Relaxed crystal structures

Fe4SiAs3 (P63/mmc), relaxed in r2SCAN:
{"group": "P6_3/mmc", "cell": {"a": 7.299, "c": 5.009}, "sites": [["Fe", "2a", 0, 0, 0], ["Fe", "6g", 0.5, 0, 0], ["As", "6h", 0.1693, 0.3386, 0.25], ["Si", "2d", "2/3", "1/3", 0.25]]}

FeBeSi (P63/mmc), relaxed in r2SCAN:
{"group": "P6_3/mmc", "cell": {"a": 3.79, "c": 4.783}, "sites": [["Fe", "2a", 0, 0, 0], ["Si", "2c", "1/3", "2/3", 0.25], ["Be", "2d", "1/3", "2/3", 0.75]]}

YFe3Si2 (P63/mmc), relaxed in r2SCAN:
{"group": "P6_3/mmc", "cell": {"a": 3.954, "c": 13.267}, "sites": [["Y", "2b", 0, 0, 0.25], ["Fe", "2a", 0, 0, 0], ["Fe", "4f", "1/3", "2/3", 0.0703], ["Si", "4f", "1/3", "2/3", 0.6059]]}
